Relaxed structures: Nb3Co8Al

One point defect at a time was put into Nb3Co8Al: Nb-on-Co antisite (site 1 of 4); Co-on-Nb antisite (next to 12 Co and 4 Nb); Co-on-Nb antisite (next to 1 Al, 12 Co and 3 Nb). The perfect cell has 36 atoms. Its lattice was held, and the atoms relaxed.

Nb3Co8Al (P3m1), spin-polarized, relaxed in PBEsol:
{"group": "P3m1", "cell": {"a": 4.682, "c": 7.61}, "sites": [["Al", "1c", "2/3", "1/3", 0.8839], ["Co", "1b", "1/3", "2/3", 0.4327], ["Co", "1b", "1/3", "2/3", 0.9356], ["Co", "3d", 0.1651, 0.3301, 0.6874], ["Co", "3d", 0.5028, 0.0055, 0.1865], ["Nb", "1a", 0, 0, 0.3668], ["Nb", "1a", 0, 0, 0.9959], ["Nb", "1c", "2/3", "1/3", 0.5195]]}

A neutral Nb-on-Co antisite (site 1 of 4) in Nb3Co8Al (P3m1), 36-atom cell, spin-polarized, relaxed in PBEsol:
{"group": "P31m", "cell": {"a": 8.109, "c": 7.61}, "sites": [["Al", "3c", 0, 0.3328, 0.8843], ["Co", "1a", 0, 0, 0.9349], ["Co", "2b", "1/3", "2/3", 0.4328], ["Co", "2b", "1/3", "2/3", 0.9354], ["Co", "3c", 0, 0.1729, 0.1786], ["Co", "3c", 0, 0.8282, 0.6958], ["Co", "6d", 0.165, 0.4979, 0.1853], ["Co", "6d", 0.1653, 0.6652, 0.6871], ["Nb", "1a", 0, 0, 0.4325], ["Nb", "3c", 0, 0.3413, 0.5213], ["Nb", "3c", 0, 0.6561, 0.3664], ["Nb", "3c", 0, 0.6642, 0.997]]}

A neutral Nb-on-Co antisite (site 1 of 4) in Nb3Co8Al (P3m1), 36-atom cell, spin-polarized, relaxed in r2SCAN (doubtful):
{"group": "P31m", "cell": {"a": 8.252, "c": 7.802}, "sites": [["Al", "3c", 0, 0.3342, 0.8767], ["Co", "1a", 0, 0, 0.9346], ["Co", "2b", "1/3", "2/3", 0.4352], ["Co", "2b", "1/3", "2/3", 0.9366], ["Co", "3c", 0, 0.1765, 0.1725], ["Co", "3c", 0, 0.8262, 0.6965], ["Co", "6d", 0.1639, 0.4974, 0.1847], ["Co", "6d", 0.1649, 0.6674, 0.6921], ["Nb", "1a", 0, 0, 0.426], ["Nb", "3c", 0, 0.3404, 0.505], ["Nb", "3c", 0, 0.6598, 0.3804], ["Nb", "3c", 0, 0.6664, 0.0033]]}

A neutral Co-on-Nb antisite (next to 12 Co and 4 Nb) in Nb3Co8Al (P3m1), 36-atom cell, spin-polarized, relaxed in PBEsol:
{"group": "P31m", "cell": {"a": 8.109, "c": 7.61}, "sites": [["Al", "3c", 0, 0.6691, 0.8789], ["Co", "1a", 0, 0, 0.3703], ["Co", "3c", 0, 0.1638, 0.6904], ["Co", "3c", 0, 0.333, 0.4328], ["Co", "3c", 0, 0.3345, 0.9345], ["Co", "3c", 0, 0.5023, 0.1865], ["Co", "6d", 0.1634, 0.8304, 0.1872], ["Co", "6d", 0.1675, 0.5041, 0.6863], ["Nb", "1a", 0, 0, 0.0203], ["Nb", "2b", "1/3", "2/3", 0.3734], ["Nb", "2b", "1/3", "2/3", 0.9994], ["Nb", "3c", 0, 0.6851, 0.5073]]}

A neutral Co-on-Nb antisite (next to 12 Co and 4 Nb) in Nb3Co8Al (P3m1), 36-atom cell, spin-polarized, relaxed in r2SCAN (doubtful):
{"group": "P31m", "cell": {"a": 8.252, "c": 7.802}, "sites": [["Al", "3c", 0, 0.6702, 0.8765], ["Co", "1a", 0, 0, 0.3756], ["Co", "3c", 0, 0.162, 0.6908], ["Co", "3c", 0, 0.3321, 0.4361], ["Co", "3c", 0, 0.3362, 0.9359], ["Co", "3c", 0, 0.5062, 0.1861], ["Co", "6d", 0.162, 0.8323, 0.1863], ["Co", "6d", 0.1684, 0.5043, 0.689], ["Nb", "1a", 0, 0, 0.0141], ["Nb", "2b", "1/3", "2/3", 0.0023], ["Nb", "2b", "1/3", "2/3", 0.3786], ["Nb", "3c", 0, 0.6835, 0.4964]]}

A neutral Co-on-Nb antisite (next to 1 Al, 12 Co and 3 Nb) in Nb3Co8Al (P3m1), 36-atom cell, spin-polarized, relaxed in PBEsol:
{"group": "P31m", "cell": {"a": 8.109, "c": 7.61}, "sites": [["Al", "1a", 0, 0, 0.8521], ["Al", "2b", "1/3", "2/3", 0.8821], ["Co", "1a", 0, 0, 0.5006], ["Co", "3c", 0, 0.4987, 0.6904], ["Co", "3c", 0, 0.6662, 0.4345], ["Co", "3c", 0, 0.6683, 0.9368], ["Co", "3c", 0, 0.8368, 0.1856], ["Co", "6d", 0.1637, 0.3326, 0.6866], ["Co", "6d", 0.1694, 0.6656, 0.1878], ["Nb", "2b", "1/3", "2/3", 0.5141], ["Nb", "3c", 0, 0.316, 0.3768], ["Nb", "3c", 0, 0.3318, 0.0015]]}

A neutral Co-on-Nb antisite (next to 1 Al, 12 Co and 3 Nb) in Nb3Co8Al (P3m1), 36-atom cell, spin-polarized, relaxed in r2SCAN (doubtful):
{"group": "P31m", "cell": {"a": 8.252, "c": 7.802}, "sites": [["Al", "1a", 0, 0, 0.8595], ["Al", "2b", "1/3", "2/3", 0.8797], ["Co", "1a", 0, 0, 0.4924], ["Co", "3c", 0, 0.497, 0.6896], ["Co", "3c", 0, 0.6665, 0.9381], ["Co", "3c", 0, 0.6694, 0.4364], ["Co", "3c", 0, 0.838, 0.1856], ["Co", "6d", 0.1623, 0.33, 0.6893], ["Co", "6d", 0.1698, 0.6649, 0.1872], ["Nb", "2b", "1/3", "2/3", 0.502], ["Nb", "3c", 0, 0.3186, 0.3816], ["Nb", "3c", 0, 0.3319, 0.0002]]}
